Relaxed surfaces of BiPO4 (P21/c)

Miller indices refer to the conventional cell with roughly a = 6.5 Å, b = 6.9 Å, c = 8.1 Å, beta = 126.5°. A slab's termination, or an adsorbate's site, needn't be the most stable one. Unless it was free, the lattice is the bulk crystal's, which may come from another functional.

A (011) slab (12 Bi, 48 O and 12 P atoms), relaxed in r2SCAN+rVV10:
72
Lattice="6.464 0 0 1.5906 9.5298 0 0 0 29.5875" pbc="T T F"
O 4.478 2.058 7.231
O 6.288 3.68 8.131
Bi 2.455 2.261 8.404
P 5.437 2.435 8.356
O 6.386 1.305 8.809
O 4.322 5.985 8.962
O 2.757 0.123 9.074
O 2.237 4.513 9.056
O 4.367 2.768 9.502
O 6.246 8.018 9.634
Bi 6.441 5.489 9.676
P 3.123 5.555 9.782
O 2.103 6.694 10.066
P 5.154 8.986 10.198
Bi 1.691 9.055 10.446
O 2.119 2.224 10.704
O 4.466 0.46 10.974
O 4.153 8.306 11.137
O 6.494 3.625 11.208
O 3.624 5.006 11.155
P 1.061 2.634 11.767
Bi 4.172 2.773 11.789
O 6.132 6.278 11.927
O 0.292 1.371 12.207
O 1.357 8.119 12.547
O 1.957 3.207 12.873
Bi 3.943 6.791 13.001
P 7.016 6.885 13.035
O 1.576 5.914 13.621
O 4.012 1.146 13.701
O 4.351 4.536 13.749
O 3.641 9.018 13.916
O 5.961 7.355 14.077
Bi 6.344 0.527 14.505
O 6.147 2.931 14.464
P 2.963 0.514 14.609
P 5.091 3.97 14.978
O 1.907 1.553 15.123
Bi 1.711 3.957 15.083
O 3.684 6.659 15.511
O 6.004 4.995 15.672
O 5.294 9.478 15.839
O 4.043 3.338 15.887
O 1.605 8.099 15.966
P 2.629 7.129 16.552
Bi 5.702 7.223 16.587
O 6.098 1.277 16.715
O 1.824 5.895 17.04
O 1.298 3.113 17.381
O 3.513 7.736 17.66
Bi 3.883 1.711 17.799
P 0.53 1.849 17.821
O 1.561 0.859 18.38
O 6.021 9.008 18.433
O 5.492 5.708 18.451
O 3.588 4.024 18.613
O 5.936 2.26 18.883
Bi 1.49 4.959 19.141
P 4.492 5.028 19.39
O 7.542 7.32 19.522
P 6.523 8.459 19.806
Bi 3.204 8.525 19.912
O 3.399 5.996 19.953
O 3.687 1.716 20.085
O 5.298 4.361 20.513
O 7.408 9.5 20.531
O 5.323 8.028 20.625
O 1.669 3.179 20.779
P 2.617 2.049 21.232
Bi 5.6 2.223 21.183
O 1.766 0.804 21.457
O 3.576 2.426 22.357

A (001) slab (8 Bi, 32 O and 8 P atoms), relaxed in r2SCAN+rVV10:
48
Lattice="6.464 0 0 0 6.9343 0 0 0 27.0615" pbc="T T F"
O 4.668 0.936 7.206
O 4.502 4.836 7.719
O 2.705 2.443 7.912
P 3.527 1.194 8.211
O 2.551 0.028 8.4
Bi 6.442 1.105 8.572
O 6.441 3.44 8.691
Bi 2.49 4.571 8.825
P 5.431 4.579 8.888
O 6.251 5.816 9.331
O 4.416 1.392 9.536
O 4.419 4.239 10.06
O 2.167 2.841 10.575
O 0.306 1.183 11.008
O 2.098 5.589 10.991
P 1.093 2.389 11.595
Bi 4.165 2.465 11.662
O 0.066 3.477 11.901
O 4.034 6.923 12.019
Bi 6.366 5.892 12.146
P 2.988 5.831 12.221
O 3.723 4.571 12.726
O 1.971 1.99 12.795
O 1.907 6.205 13.299
O 6.147 0.73 13.763
O 4.331 2.363 14.336
O 6.083 4.945 14.267
P 5.067 1.104 14.841
Bi 1.689 1.042 14.916
O 4.02 0.012 15.043
O 1.525 3.457 15.16
Bi 3.89 4.469 15.4
P 0.498 4.546 15.467
O 5.957 1.345 16.07
O 1.285 5.752 16.054
O 5.887 4.093 16.487
O 3.636 2.695 17.001
O 3.638 5.542 17.526
O 1.804 1.118 17.731
P 2.623 2.355 18.174
Bi 5.565 2.363 18.236
O 1.614 3.495 18.37
Bi 1.613 5.83 18.49
O 5.503 6.906 18.662
P 4.528 5.741 18.851
O 5.35 4.491 19.149
O 3.552 2.099 19.343
O 3.386 5.999 19.856

A (010) slab (8 Bi, 32 O and 8 P atoms), relaxed in r2SCAN+rVV10:
48
Lattice="6.464 0 0 1.5906 6.5369 0 0 0 28.2534" pbc="T T F"
O 5.863 1.483 7.486
O 1.589 0.145 7.847
P 0.641 1.255 8.329
Bi 3.679 1.307 8.305
O 1.556 2.514 8.457
O 3.981 3.735 8.586
O 5.73 5.64 8.911
P 4.904 4.496 9.539
O 6.63 0.781 9.746
Bi 1.733 4.652 9.654
O 6.019 3.583 10.119
O 3.838 1.51 10.584
O 3.942 4.993 10.663
O 1.859 2.989 11.258
P 2.879 1.913 11.732
Bi 6.212 1.856 11.657
O 7.673 5.652 11.683
O 1.951 0.78 12.181
O 6.07 3.987 12.84
O 3.752 2.473 12.865
P 6.982 5.207 12.99
Bi 3.891 5.161 13.117
O 5.946 6.329 13.354
O 1.614 5.034 14.037
O 6.441 1.503 14.217
O 2.109 0.208 14.9
Bi 4.164 1.376 15.136
P 1.072 1.33 15.263
O 1.985 2.55 15.414
O 4.303 4.064 15.388
O 6.104 5.757 16.072
P 5.175 4.624 16.521
O 0.382 0.885 16.57
Bi 1.843 4.681 16.597
O 6.196 3.548 16.996
O 4.113 1.544 17.591
O 4.216 5.027 17.67
O 2.036 2.954 18.135
O 1.424 5.756 18.508
Bi 6.322 1.885 18.6
P 3.15 2.04 18.714
O 2.325 0.897 19.343
O 4.073 2.802 19.667
O 6.498 4.023 19.797
Bi 4.376 5.229 19.949
P 7.413 5.282 19.924
O 6.465 6.392 20.407
O 2.191 5.054 20.767

A (021) slab (16 Bi, 64 O and 16 P atoms), relaxed in r2SCAN+rVV10:
96
Lattice="6.464 0 0 -3.2829 14.799 0 0 0 27.0906" pbc="T T F"
O -0.763 13.417 7.408
O -0.414 6.177 7.958
O 1.823 1.412 8.093
O -0.388 2.717 8.341
O 1.41 7.982 8.322
O 4.378 0.074 8.491
O -0.467 10.357 8.473
O 1.429 12.493 8.451
P 0.298 13.524 8.488
Bi -2.65 13.695 8.812
P 0.531 6.888 8.916
O 3.863 9.076 8.931
Bi 3.865 2.117 8.956
P 0.836 2.163 9.025
Bi 3.998 6.767 9.011
Bi 1.614 10.209 9.232
O 3.851 11.472 9.276
P -1.677 10.23 9.37
O 1.743 3.2 9.742
O 1.484 5.976 9.726
O -0.594 13.466 9.812
O -0.538 7.528 9.915
O 0.384 1.048 10.035
O 4.239 4.79 10.23
O -1.249 10.106 10.852
O 2.967 13.489 11.041
O 3.84 1.378 11.093
O 1.243 11.556 11.116
O 3.671 7.32 11.187
O 1.624 8.88 11.244
O -0.481 3.384 11.399
P 4.96 4.548 11.575
Bi 1.561 4.631 11.605
P 2.162 12.505 11.908
O -0.579 5.711 11.998
Bi -0.956 12.364 12.035
P 2.609 8.046 12.078
Bi -0.698 8.139 12.144
O -1.29 14.726 12.173
Bi -0.168 1.163 12.265
P 2.886 1.165 12.294
O 1.832 2.297 12.429
O 3.891 4.224 12.612
O 1.115 13.312 12.743
O 1.771 7.016 12.845
O 3.183 11.766 12.776
O 3.54 8.868 12.987
O -0.593 10.422 13.537
O 3.774 1.128 13.554
O -0.358 2.681 14.104
O 1.41 4.534 14.246
O -1.216 13.037 14.348
O 3.179 14.582 14.315
O -0.71 7.326 14.479
O 1.349 9.253 14.662
P 0.295 10.385 14.797
Bi 3.35 10.387 14.826
Bi 3.879 3.411 14.947
O 1.188 11.623 14.917
P 0.572 3.504 15.012
O 3.761 5.839 15.093
Bi 0.855 13.985 15.056
P -2.263 13.844 15.183
Bi 1.62 6.919 15.485
P 4.685 7.002 15.516
O 3.662 8.165 15.692
O 1.557 2.67 15.846
O -0.489 4.23 15.903
O -0.659 10.171 15.998
O 3.395 12.859 16.05
O -1.344 14.793 15.975
O 4.43 1.444 16.239
O -1.057 6.76 16.86
O 2.797 10.502 17.056
O 3.719 4.022 17.175
O 1.438 8.349 17.349
O 0.492 12.883 17.278
O 1.698 5.573 17.365
P 4.858 1.32 17.72
O 5.794 0.078 17.814
Bi 1.568 1.34 17.858
Bi -0.816 4.783 18.08
Bi -0.684 9.433 18.134
P 2.345 9.387 18.065
O 5.783 2.474 18.159
P 2.65 4.661 18.175
Bi 2.548 12.654 18.279
O 3.648 1.193 18.618
O -1.197 11.476 18.599
P -0.4 12.824 18.603
O -1.531 13.856 18.64
O 3.569 8.833 18.75
O 1.771 3.568 18.769
O 1.358 10.138 18.998
O 3.595 5.373 19.133
O 0.661 12.931 19.682

A (011) slab (20 Bi, 80 O and 20 P atoms), relaxed in r2SCAN+rVV10 with the first 48 atoms held:
120
Lattice="6.464 0 0 1.5906 9.5298 0 0 0 39.1007" pbc="T T F"
P 5.088 3.965 14.98
O 1.916 1.562 15.111
Bi 1.716 3.941 15.131
O 3.701 6.651 15.454
O 6.001 5.003 15.653
O 5.309 9.495 15.838
O 4.045 3.347 15.911
O 1.608 8.057 15.962
P 2.651 7.092 16.525
Bi 5.743 7.243 16.509
O 6.08 1.266 16.743
O 1.9 5.83 17.005
O 1.282 3.138 17.339
O 3.565 7.702 17.601
Bi 3.902 1.725 17.835
P 0.53 1.876 17.82
O 1.573 0.911 18.382
O 5.6 5.621 18.434
O 5.927 9.003 18.506
O 3.644 3.965 18.691
O 5.944 2.317 18.89
Bi 1.465 5.027 19.213
O 1.265 7.406 19.234
P 4.557 5.003 19.364
P 6.679 8.449 19.737
O 3.507 6.046 19.867
Bi 3.307 8.425 19.887
O 3.701 1.605 20.211
O 7.592 9.487 20.409
O 5.309 4.449 20.595
O 1.608 3.011 20.719
O 5.635 7.83 20.667
P 2.651 2.046 21.281
Bi 5.743 2.197 21.266
O 1.207 5.75 21.5
O 1.9 0.784 21.762
O 2.872 7.622 22.096
O 3.565 2.656 22.357
Bi 5.492 6.209 22.591
P 2.12 6.36 22.576
O 3.164 5.395 23.138
O 5.6 0.576 23.19
O 5.927 3.957 23.262
O 5.234 8.449 23.448
O 7.534 6.801 23.646
O 1.265 2.361 23.99
Bi 3.055 9.511 23.97
P 6.148 9.487 24.12
O 4.455 2.07 7.219
O 6.263 3.69 8.13
P 5.412 2.442 8.347
Bi 2.43 2.261 8.398
O 6.361 1.311 8.796
O 4.299 5.986 8.956
O 2.743 0.124 9.059
O 2.212 4.516 9.062
O 4.341 2.771 9.494
O 6.227 8.017 9.63
Bi 6.417 5.484 9.678
P 3.101 5.56 9.78
O 2.083 6.699 10.065
P 5.133 8.988 10.189
Bi 1.672 9.054 10.437
O 2.086 2.212 10.695
O 4.445 0.464 10.965
O 4.13 8.31 11.125
O 6.467 3.619 11.208
O 3.61 5.013 11.152
P 1.04 2.634 11.766
Bi 4.142 2.772 11.782
O 6.124 6.287 11.94
O 0.271 1.372 12.218
O 7.808 8.138 12.544
O 1.941 3.208 12.862
Bi 3.921 6.774 13.002
P 7.018 6.896 13.036
O 1.587 5.933 13.614
O 4.022 1.149 13.698
O 4.346 4.512 13.745
O 3.65 9.022 13.917
O 5.97 7.366 14.089
Bi 6.342 0.546 14.492
O 6.141 2.916 14.49
P 2.969 0.519 14.604
P 6.676 3.403 24.496
O 3.504 1.007 24.611
Bi 3.303 3.376 24.609
O 5.266 6.086 25.011
O 1.122 4.43 25.184
O 5.623 2.773 25.402
O 6.89 8.94 25.356
O 3.185 7.519 25.486
P 4.217 6.556 26.065
Bi 7.315 6.678 26.099
O 1.24 0.715 26.238
O 3.428 5.314 26.557
O 2.91 2.55 26.883
O 5.111 7.165 27.161
Bi 5.503 1.15 27.319
P 2.141 1.288 27.334
O 3.179 0.303 27.893
O 7.626 8.439 27.948
O 7.106 5.142 27.976
O 5.2 3.459 28.135
O 1.095 1.71 28.406
Bi 3.099 4.398 28.664
P 6.103 4.464 28.912
O 2.689 6.753 29.035
P 1.67 7.892 29.321
Bi 4.819 7.968 29.423
O 5.009 5.434 29.47
O 5.305 1.151 29.607
O 6.902 3.798 30.041
O 2.56 8.936 30.038
O 6.937 7.466 30.145
O 3.284 2.611 30.305
Bi 0.751 1.661 30.703
P 4.233 1.48 30.753
O 3.382 0.232 30.97
O 5.19 1.852 31.882
